Relaxed structures from a DFT study of OH adsorbed on Si-terminated ZrSi2(021) (axes c < a < b)

They can include metastable forms and reference structures, such as a clean host or a free molecule. Learned potentials proposed many of the starting structures, and made any amorphous part.

A slab (HOSi36Zr18), relaxed in rev-vdW-DF2 with the first 30 atoms held:
56
Lattice="9.9472 0 0 -3.7619 9.2084 0 0 0 22.5" pbc="T T F"
Si 2.498 0.55 6
Si 4.559 3.619 6
Si 6.621 6.689 6
Si 7.399 1.712 6.352
Si -0.487 4.781 6.352
Si 1.575 7.851 6.352
Zr 9.669 0.187 7.045
Zr 1.783 3.256 7.045
Zr 3.845 6.326 7.045
Zr 4.782 1.242 7.301
Zr 6.844 4.311 7.301
Zr -1.041 7.381 7.301
Si -0.833 2.787 7.994
Si 1.229 5.856 7.994
Si 3.291 8.926 7.994
Si 2.007 0.879 8.345
Si 4.068 3.949 8.345
Si 6.13 7.018 8.345
Si 5.917 2.707 9.291
Si -1.969 5.777 9.291
Si 0.093 8.846 9.291
Si 8.756 0.8 9.642
Si 0.871 3.869 9.642
Si 2.932 6.939 9.642
Zr 3.141 2.345 10.335
Zr 5.202 5.414 10.335
Zr -2.683 8.484 10.335
Zr 6.14 0.33 10.591
Zr 8.202 3.4 10.591
Zr 0.316 6.469 10.591
Si 0.5 1.886 11.255
Si 2.58 4.965 11.27
Si 4.626 8.011 11.274
Si 5.413 3.056 11.656
Si -2.482 6.111 11.663
Si -0.392 9.17 11.651
Si 7.246 1.818 12.587
Si -0.643 4.878 12.589
Si 1.423 7.953 12.595
Si 2.283 2.98 12.944
Si 4.35 5.983 13.027
Si -3.583 9.037 12.993
Zr 4.594 1.396 13.627
Zr 6.647 4.439 13.648
Zr -1.247 7.489 13.639
Zr -0.367 2.475 13.884
Zr 1.688 5.553 13.858
Zr 3.746 8.613 13.863
Si 1.942 0.941 14.319
Si 3.887 4.043 14.554
Si 5.963 7.124 14.559
Si 7.04 1.944 14.925
Si -0.835 5.024 14.931
Si 1.221 8.092 14.938
O 0.935 1.627 15.599
H 1.385 2.26 16.192

A slab (HOSi36Zr18), relaxed in rev-vdW-DF2 with the first 30 atoms held:
56
Lattice="9.9472 0 0 -3.7619 9.2084 0 0 0 22.5" pbc="T T F"
Si 2.498 0.55 6
Si 4.559 3.619 6
Si 6.621 6.689 6
Si 7.399 1.712 6.352
Si -0.487 4.781 6.352
Si 1.575 7.851 6.352
Zr 9.669 0.187 7.045
Zr 1.783 3.256 7.045
Zr 3.845 6.326 7.045
Zr 4.782 1.242 7.301
Zr 6.844 4.311 7.301
Zr -1.041 7.381 7.301
Si -0.833 2.787 7.994
Si 1.229 5.856 7.994
Si 3.291 8.926 7.994
Si 2.007 0.879 8.345
Si 4.068 3.949 8.345
Si 6.13 7.018 8.345
Si 5.917 2.707 9.291
Si -1.969 5.777 9.291
Si 0.093 8.846 9.291
Si 8.756 0.8 9.642
Si 0.871 3.869 9.642
Si 2.932 6.939 9.642
Zr 3.141 2.345 10.335
Zr 5.202 5.414 10.335
Zr -2.683 8.484 10.335
Zr 6.14 0.33 10.591
Zr 8.202 3.4 10.591
Zr 0.316 6.469 10.591
Si 0.516 1.881 11.276
Si 2.578 4.952 11.281
Si 4.638 8.019 11.281
Si 5.41 3.062 11.654
Si -2.489 6.112 11.654
Si -0.432 9.199 11.677
Si 7.232 1.82 12.593
Si -0.65 4.895 12.593
Si 1.383 7.979 12.635
Si 2.25 2.945 13.008
Si 4.344 5.991 12.961
Si -3.575 9.081 13.008
Zr 4.561 1.452 13.628
Zr 6.635 4.452 13.64
Zr -1.32 7.506 13.628
Zr -0.396 2.493 13.87
Zr 1.7 5.582 13.862
Zr 3.723 8.593 13.862
Si 1.802 1.017 14.55
Si 3.89 4.077 14.516
Si 5.943 7.135 14.516
Si 7.026 1.926 14.933
Si -0.826 5.045 14.933
Si 0.888 8.312 15.037
O 2.395 7.3 15.381
H 2.666 7.118 16.301
